Relaxed surfaces of AlGaS3 (Cm)

Miller indices refer to the conventional cell with roughly a = 12.1 Å, b = 3.6 Å, c = 5.2 Å, beta = 115.3°. A slab's termination, or an adsorbate's site, needn't be the most stable one. Unless it was free, the lattice is the bulk crystal's, which may come from another functional.

A (110) slab (5 Al, 5 Ga and 15 S atoms), relaxed in r2SCAN+rVV10 with the first 11 atoms held:
25
Lattice="5.2926 0 0 -2.6404 5.8233 0 0 0 30.1491" pbc="T T F"
S 1.291 4.09 11.597
Ga -0.015 5.766 12.151
S 3.892 1.789 12.762
S -1.431 5.275 13.915
Al -0.019 1.285 14.521
S 1.291 2.941 15.069
Ga -0.015 4.617 15.623
S 3.892 0.64 16.234
S -1.431 4.127 17.387
Al -0.019 0.137 17.994
S 1.291 1.793 18.542
S 1.306 1.961 6.904
S 1.272 5.449 7.818
Al 0.33 3.534 8.004
Ga 2.565 1.203 8.568
S 3.903 3.026 9.366
S 1.253 0.627 10.428
Al -0.014 2.413 11.081
Ga -0.012 3.49 19.073
S 1.291 5.296 19.718
S 3.863 2.896 20.803
Al 2.584 4.711 21.558
Ga 0.325 2.388 22.177
S 1.272 0.462 22.316
S 1.301 4.023 23.213

A (010) slab (6 Al, 6 Ga and 18 S atoms), relaxed in r2SCAN+rVV10 with the first 10 atoms held:
30
Lattice="5.2926 0 0 0.0118 11.0574 0 0 0 23.0837" pbc="T T F"
S 1.209 1.842 10.627
Al 5.273 3.773 10.627
S 1.291 5.518 10.627
Ga 5.278 7.283 10.627
S 1.252 9.228 10.627
Ga 2.626 1.754 12.456
S 3.892 3.699 12.456
S 3.861 7.371 12.456
Al 2.633 9.302 12.456
S 3.944 11.047 12.456
S 0.481 5.555 6.032
S 1.378 2.072 6.822
S 1.374 9.093 6.865
Al 0.191 3.806 7.291
Ga 0.181 7.334 7.255
Ga 2.536 1.723 8.699
Al 2.568 9.322 8.722
S 3.908 11.053 8.702
S 3.873 3.743 8.844
S 3.837 7.341 8.83
S 1.233 9.272 14.24
S 1.185 1.812 14.253
Al 5.208 3.793 14.361
S 1.256 5.524 14.382
Ga 5.188 7.251 14.384
Ga 2.822 1.806 15.829
Al 2.843 9.335 15.792
S 4.014 3.564 16.219
S 4.03 7.6 16.261
S 3.121 0.026 17.051

A (310) slab (6 Al, 6 Ga and 18 S atoms), relaxed in r2SCAN+rVV10 with the first 12 atoms held:
30
Lattice="5.2926 0 0 -2.6404 7.7888 0 0 0 29.3928" pbc="T T F"
Ga -0.015 2.593 12.038
Al 2.633 5.315 12.162
S 3.861 1.368 13.398
S 1.252 3.974 13.408
S -1.349 6.553 13.391
Ga 5.278 0.017 14.634
Al 2.633 2.738 14.759
S 1.252 1.398 16.004
S 3.944 3.977 15.987
S 1.221 6.58 15.995
Ga 2.637 5.229 17.23
Al 2.633 0.162 17.355
S 4.077 1.215 8.085
S 1.349 4.213 8.083
S -1.337 6.605 8.158
Al 0.481 2.38 8.698
Ga -0.076 5.325 9.396
Al 2.5 7.603 9.439
S 1.219 1.347 10.625
S 3.884 3.938 10.804
S 1.188 6.557 10.948
S 1.161 3.974 18.441
S -1.368 6.611 18.589
S 3.846 1.377 18.771
Al -0.044 5.229 19.949
Ga 2.521 2.984 19.983
Ga 3.056 0.339 20.748
S -1.293 4.011 21.235
S 1.381 6.302 21.267
S 1.414 1.587 21.363

A (31-2) slab (6 Al, 6 Ga and 18 S atoms), relaxed in r2SCAN+rVV10 with the first 10 atoms held:
30
Lattice="6.394 0 0 -2.1162 7.9512 0 0 0 25.8992" pbc="T T F"
S 3.16 0.756 11.18
Al 0.015 6.659 11.241
Ga 3.047 5.025 11.909
S 4.232 7.013 11.852
S 0.982 5.266 12.614
Al 3.177 1.51 13.346
S 4.206 3.558 13.285
S 1 1.864 13.957
Ga 4.094 7.827 14.014
S 4.144 0.117 14.719
S 5.301 3.383 6.733
S 3.767 7.38 7.035
S 2.806 1.324 7.64
Al 5.243 1.428 7.731
Ga -0.632 7.487 7.85
Al 5.312 3.998 8.841
S 0.239 5.849 9.077
Ga 2.152 2.198 9.715
S 3.185 4.255 9.677
S -0.188 2.117 9.824
S -1.147 6.382 15.353
Al 4.248 4.358 15.524
S 2.055 4.634 15.989
Ga 0.913 2.591 16.321
S 5.165 2.856 16.779
S 2.092 1.205 17.525
Al -1.18 7.266 17.595
Ga 1.809 6.004 17.821
S 3.176 7.539 18.409
S -0.11 5.71 18.765
